Relaxed surfaces of AlZnCu2Pt4 (P4/mmm)

Miller indices refer to the conventional cell with roughly a = 3.9 Å, c = 7.1 Å. A slab's termination, or an adsorbate's site, needn't be the most stable one. Unless it was free, the lattice is the bulk crystal's, which may come from another functional.

A (112) slab (4 Al, 8 Cu, 16 Pt and 4 Zn atoms), relaxed in RPBE:
32
Lattice="5.6919 0 0 0 9.1441 0 0 0 20.9576" pbc="T T F"
Zn 0 2.866 7.029
Cu 0 7.488 7.001
Cu 2.846 2.898 7.102
Pt 1.434 0.573 7.225
Pt 4.258 0.573 7.225
Al 2.846 7.462 7.17
Pt 1.407 5.25 7.251
Pt 4.285 5.25 7.251
Pt 1.405 7.79 9.321
Pt 4.287 7.79 9.321
Cu 0 1.004 9.427
Zn 2.846 0.985 9.414
Pt 1.424 3.297 9.353
Pt 4.268 3.297 9.353
Al 0 5.563 9.409
Cu 2.846 5.557 9.435
Cu 0 3.874 11.522
Al 2.846 3.868 11.548
Zn 0 8.446 11.544
Cu 2.846 8.427 11.531
Pt 1.441 1.641 11.637
Pt 4.251 1.641 11.637
Pt 1.422 6.134 11.605
Pt 4.27 6.134 11.605
Pt 1.439 4.181 13.706
Pt 4.253 4.181 13.706
Pt 1.412 8.858 13.733
Pt 4.28 8.858 13.733
Al 0 1.969 13.787
Cu 0 6.533 13.855
Zn 2.846 6.565 13.928
Cu 2.846 1.942 13.956

A (112) slab with H added as an adsorbate (4 Al, 8 Cu, 1 H, 16 Pt and 4 Zn atoms), relaxed in RPBE with the first 16 atoms held:
33
Lattice="5.6919 0 0 0 9.1441 0 0 0 20.9576" pbc="T T F"
Zn 0 2.866 5.779
Cu 0 7.488 5.751
Cu 2.846 2.898 5.852
Al 2.846 7.462 5.92
Pt 1.434 0.573 5.975
Pt 4.258 0.573 5.975
Pt 1.407 5.25 6.001
Pt 4.285 5.25 6.001
Pt 1.424 3.297 8.103
Pt 4.268 3.297 8.103
Pt 1.405 7.79 8.071
Pt 4.287 7.79 8.071
Cu 0 1.004 8.177
Zn 2.846 0.985 8.164
Al 0 5.563 8.159
Cu 2.846 5.557 8.185
Cu 0 3.851 10.289
Al 2.846 3.858 10.317
Zn 0 8.43 10.283
Cu 2.846 8.402 10.278
Pt 1.444 1.622 10.383
Pt 4.248 1.622 10.383
Pt 1.424 6.106 10.359
Pt 4.268 6.106 10.359
Al 0 1.922 12.543
Pt 1.408 4.156 12.519
Pt 4.283 4.156 12.519
Pt 1.417 8.831 12.47
Pt 4.275 8.831 12.47
Cu 0 6.523 12.59
Cu 2.846 1.904 12.722
Zn 2.846 6.557 12.656
H 2.846 3.729 13.512

A (112) slab with H added as an adsorbate (4 Al, 8 Cu, 1 H, 16 Pt and 4 Zn atoms), relaxed in RPBE with the first 16 atoms held:
33
Lattice="5.6919 0 0 0 9.1441 0 0 0 20.9576" pbc="T T F"
Zn 0 2.866 5.779
Cu 0 7.488 5.751
Cu 2.846 2.898 5.852
Al 2.846 7.462 5.92
Pt 1.434 0.573 5.975
Pt 4.258 0.573 5.975
Pt 1.407 5.25 6.001
Pt 4.285 5.25 6.001
Pt 1.424 3.297 8.103
Pt 4.268 3.297 8.103
Pt 1.405 7.79 8.071
Pt 4.287 7.79 8.071
Cu 0 1.004 8.177
Zn 2.846 0.985 8.164
Al 0 5.563 8.159
Cu 2.846 5.557 8.185
Al 2.845 3.85 10.288
Cu 5.691 3.843 10.27
Pt 1.418 6.111 10.348
Pt 4.272 6.111 10.348
Cu 2.844 8.402 10.3
Zn 5.691 8.432 10.313
Pt 1.443 1.611 10.384
Pt 4.248 1.611 10.384
Pt 1.434 4.15 12.442
Pt 4.255 4.15 12.442
Al 5.69 1.95 12.514
Pt 1.43 8.82 12.541
Pt 4.258 8.821 12.539
Cu 5.69 6.473 12.617
Cu 2.844 1.92 12.682
Zn 2.844 6.509 12.685
H 5.69 8.23 13.469

A (112) slab with OH added as an adsorbate (4 Al, 8 Cu, 1 H, 1 O, 16 Pt and 4 Zn atoms), relaxed in RPBE with the first 16 atoms held:
34
Lattice="5.6919 0 0 0 9.1441 0 0 0 20.9576" pbc="T T F"
Zn 0 2.866 5.779
Cu 0 7.488 5.751
Cu 2.846 2.898 5.852
Al 2.846 7.462 5.92
Pt 1.434 0.573 5.975
Pt 4.258 0.573 5.975
Pt 1.407 5.25 6.001
Pt 4.285 5.25 6.001
Pt 1.424 3.297 8.103
Pt 4.268 3.297 8.103
Pt 1.405 7.79 8.071
Pt 4.287 7.79 8.071
Cu 0 1.004 8.177
Zn 2.846 0.985 8.164
Al 0 5.563 8.159
Cu 2.846 5.557 8.185
Cu 5.684 3.865 10.246
Cu 2.828 8.443 10.229
Al 2.836 3.852 10.254
Pt 1.417 6.133 10.342
Pt 4.258 6.137 10.345
Zn 0.001 8.464 10.252
Pt 1.449 1.654 10.458
Pt 4.279 1.652 10.482
Pt 1.408 4.107 12.405
Pt 4.213 4.247 12.377
Pt 4.241 8.671 12.394
Pt 1.396 8.766 12.45
Cu 0.032 6.455 12.606
Al 0.02 1.849 12.714
Zn 2.785 6.475 12.715
Cu 2.83 1.86 12.777
O 4.694 2.04 14.21
H 4.867 2.755 14.847
